Relaxed surfaces of InAlO3 (Pnma)

Miller indices refer to the conventional cell with roughly a = 5.3 Å, b = 7.3 Å, c = 5.0 Å. A slab's termination, or an adsorbate's site, needn't be the most stable one. Unless it was free, the lattice is the bulk crystal's, which may come from another functional.

A (121) slab (16 Al, 16 In and 48 O atoms), relaxed in r2SCAN:
80
Lattice="7.2823 0 0 -0.2664 10.3698 0 0 0 24.3611" pbc="T T F"
O 6.923 8.749 7.293
O 3.494 1.725 7.367
O 3.557 6.96 7.359
O 7.027 3.512 7.458
O 1.79 5.012 7.755
In 1.814 2.845 8.012
In 1.741 7.829 7.976
In 5.287 2.668 8.141
O 1.781 9.915 8.124
In 5.426 7.668 8.243
O 5.666 0.542 8.264
Al -0.116 10.222 8.332
Al 3.738 0.203 8.401
Al 0.05 5.079 8.393
Al 3.471 5.448 8.433
O 5.419 5.424 8.524
O 0.249 6.843 9.083
O 3.48 3.708 9.2
O 0.729 1.501 9.277
O 4.017 8.96 9.25
O 3.036 6.405 9.878
O 3.543 1.017 10.045
O 0.323 4.3 9.997
O 6.94 9.435 9.952
O 5.608 2.569 10.308
In 5.553 0.251 10.646
In 1.733 0.218 10.826
O 5.47 7.309 10.768
Al 0.009 7.84 10.822
Al 3.633 7.906 10.804
Al 0.107 2.69 10.901
Al 3.807 2.729 10.862
In 5.798 5.234 10.993
O 1.823 8.47 10.969
In 2.011 5.115 11.16
O 1.954 2.772 11.383
O 7.161 1.08 11.843
O 4.029 4.41 11.753
O 0.391 6.319 11.857
O 4.219 9.397 11.971
O 6.837 3.837 12.391
O 4.162 1.784 12.518
O 3.383 6.915 12.505
O 7.027 8.824 12.608
O 2.087 0.092 12.978
In 1.764 8.119 13.202
O 1.951 4.764 13.392
In 5.259 8 13.368
Al 0.234 0.135 13.499
Al 3.933 0.174 13.46
In 2.308 2.646 13.535
Al 3.766 5.393 13.539
Al 0.141 5.328 13.558
O 5.586 5.925 13.593
In 5.77 2.613 13.716
O 5.715 0.295 14.053
O 0.497 1.847 14.316
O 4.116 3.799 14.409
O 3.452 8.933 14.364
O 0.738 6.829 14.484
O 3.312 1.363 15.084
O 7.04 4.274 15.111
O 0.294 9.526 15.161
O 3.525 6.391 15.278
O 5.638 7.81 15.837
Al 0.303 7.786 15.928
Al 0.303 2.662 15.96
Al 3.89 3.012 16.03
Al 3.724 8.155 15.968
O 5.657 2.322 16.097
In 5.631 5.566 16.119
In 6.036 0.196 16.22
O 1.993 3.319 16.237
In 2.226 0.019 16.349
In 2.033 5.405 16.385
O 1.984 8.222 16.606
O 4.03 9.722 16.903
O 0.546 1.139 16.994
O 0.217 6.274 17.002
O 4.134 4.485 17.068

A (120) slab (16 Al, 16 In and 48 O atoms), relaxed in r2SCAN:
80
Lattice="5.0543 0 0 0 12.8264 0 0 0 26.0072" pbc="T T F"
O 2.889 11.551 6.832
O 1.687 5.185 7.074
In 2.552 9.704 7.563
O 4.558 3.23 7.708
O 3.546 7.834 7.726
In 2.536 3.395 7.81
Al 2.624 0.021 7.922
O 0.518 9.738 7.936
O 1.654 1.508 8.029
Al 2.467 6.496 7.999
O 4.183 0.521 8.626
In 0.136 5.156 8.639
O 1.063 7.159 8.802
Al 0.082 2.074 9.065
O 3.218 5.327 9.138
In 5.019 11.42 9.132
Al 4.885 8.488 9.173
O 1.97 12.014 9.414
O 3.519 9.812 9.481
O 1.196 3.652 9.636
O 3.627 2.751 10.177
O 1.035 9.546 10.517
O 4.342 7.437 10.608
In 2.684 0.888 10.684
Al 2.579 4.351 10.714
O 0.634 1.292 10.799
Al 2.547 10.718 10.826
In 2.35 7.773 11.049
O 4.081 11.863 11.022
O 1.547 5.835 11.295
O 4.036 4.902 11.721
In 4.992 3.018 12.017
O 1.563 11.77 12.012
Al 5.007 6.431 12.091
O 3.073 9.523 12.176
Al 0.061 0.019 12.255
O 1.989 3.401 12.334
O 3.639 1.167 12.542
In 0.069 9.849 12.472
O 0.969 7.948 12.815
O 3.497 7.084 13.192
O 1.112 1.038 13.465
In 2.596 5.183 13.535
O 4.517 11.631 13.673
Al 2.588 2.186 13.753
O 0.546 5.509 13.831
Al 2.48 8.601 13.916
O 4.091 3.262 13.995
In 2.464 12.014 13.99
O 1.509 10.13 14.286
O 4.074 9.196 14.712
O 1.553 3.169 14.985
In 4.877 7.259 14.958
O 3.161 0.914 15.209
Al 0.02 4.314 15.181
In 0.157 1.318 15.323
Al 0.052 10.681 15.293
O 1.815 7.594 15.399
O 3.562 5.486 15.49
O 1.1 12.281 15.83
O 3.723 11.38 16.371
O 0.992 5.22 16.526
O 4.498 3.018 16.593
Al 2.358 6.544 16.834
Al 2.609 0.132 16.942
In 2.491 3.611 16.875
O 0.691 9.704 16.869
O 3.59 7.873 17.205
O 1.656 1.685 17.381
In 2.663 9.876 17.368
O 4.181 0.697 17.979
Al 4.994 8.536 18.008
Al 0.097 2.185 18.086
O 3.045 5.293 18.071
In 0.009 11.637 18.198
O 1.019 7.198 18.281
O 2.031 11.802 18.299
In 0.025 5.328 18.444
O 4.214 9.847 18.933
O 0.362 3.481 19.175

A (100) slab (8 Al, 8 In and 24 O atoms), relaxed in r2SCAN:
40
Lattice="5.0543 0 0 0 7.3872 0 0 0 24.3081" pbc="T T F"
O 0.908 3.825 7.323
O 0.908 7.255 7.323
O 3.004 5.54 7.925
In 0.138 1.847 8.043
In 0.009 5.54 8.189
O 2.201 1.847 8.374
Al 2.42 3.814 8.357
Al 2.42 7.267 8.357
O 4.054 0.385 9.185
O 4.054 3.309 9.185
O 1.571 4.109 9.907
O 1.571 6.972 9.907
In 2.642 1.847 10.53
O 4.491 5.54 10.57
Al 5.044 3.752 10.807
Al 5.044 7.329 10.807
O 0.546 1.847 10.974
In 2.461 5.54 11.225
O 3.526 0.423 11.862
O 3.526 3.27 11.862
O 0.999 4.117 12.446
O 0.999 6.964 12.446
In 4.988 1.847 13.083
O 3.074 5.54 13.334
Al 2.517 0.058 13.501
Al 2.517 3.636 13.501
O 1.964 1.847 13.738
In 0.114 5.54 13.778
O 4.098 0.415 14.402
O 4.098 3.278 14.402
O 1.527 4.078 15.123
O 1.527 7.003 15.123
O 4.728 5.54 15.934
Al 4.947 0.12 15.951
Al 4.947 3.574 15.951
In 2.536 1.847 16.119
In 2.665 5.54 16.265
O 0.477 1.847 16.383
O 3.435 0.132 16.985
O 3.435 3.562 16.985

A (021) slab (16 Al, 16 In and 48 O atoms), relaxed in r2SCAN:
80
Lattice="5.2427 0 0 0 12.5202 0 0 0 25.8831" pbc="T T F"
O 5.063 2.693 6.566
O 1.215 11.848 7.158
In 5.145 0.871 7.356
O 3.956 11.67 7.368
Al 5.203 3.86 7.806
Al 0.061 10.568 7.824
In 0.286 7.493 7.906
O 1.423 9.363 7.906
O 4.76 5.576 7.993
O 2.275 6.943 8.065
O 4.198 9.053 8.159
O 1.5 3.698 8.714
In 2.464 11.685 8.809
Al 2.65 8.549 8.942
O 4 3.332 9.06
In 2.846 5.331 9.177
O 0.993 1.248 9.365
Al 2.53 2.277 9.462
O 0.243 11.199 9.584
O 3.57 0.789 9.7
O 0.871 7.879 10.195
O 2.8 10.054 10.243
O 3.607 7.458 10.336
Al 5.204 0.245 10.577
In 0.183 3.446 10.695
In 4.887 9.584 10.721
O 1.373 5.384 10.913
Al 5.104 6.519 10.967
O 2.293 2.901 11.174
O 4.038 5.034 11.153
O 1.463 12.232 11.685
O 4.934 1.81 11.87
O 4.106 11.797 11.897
In 2.239 7.748 11.956
Al 2.55 10.75 12.106
Al 2.518 4.495 12.2
In 2.87 1.194 12.325
O 1.036 9.594 12.395
O 3.627 9.236 12.64
O 0.117 7.108 12.662
O 1.006 3.979 13.244
O 2.738 6.107 13.221
O 3.657 3.621 13.488
In 0.249 12.021 13.558
Al 5.139 8.72 13.683
Al 5.172 2.464 13.777
In 4.861 5.467 13.927
O 1.485 1.418 13.986
O 2.313 11.405 14.013
O 4.085 0.983 14.198
O 1.417 8.181 14.73
O 4.915 10.314 14.709
Al 2.483 6.696 14.916
O 3.995 7.831 14.97
In 2.266 3.631 15.162
In 2.805 9.769 15.188
Al 2.582 0.449 15.306
O 0.986 5.757 15.548
O 0.179 3.161 15.64
O 3.493 5.336 15.688
O 0.949 12.426 16.183
O 2.864 2.016 16.3
Al 5.152 10.938 16.421
O 3.615 11.967 16.518
In 0.225 7.883 16.706
O 1.378 9.883 16.823
Al 0.029 4.665 16.941
In 5.085 1.53 17.074
O 4.121 9.517 17.17
O 1.577 4.162 17.724
O 4.897 6.272 17.818
O 2.138 7.639 17.89
O 4.044 3.852 17.977
In 2.908 5.722 17.977
Al 2.683 2.647 18.059
Al 2.581 9.355 18.077
O 1.335 1.545 18.515
In 2.524 12.343 18.527
O 3.836 1.367 18.725
O 2.441 10.521 19.317
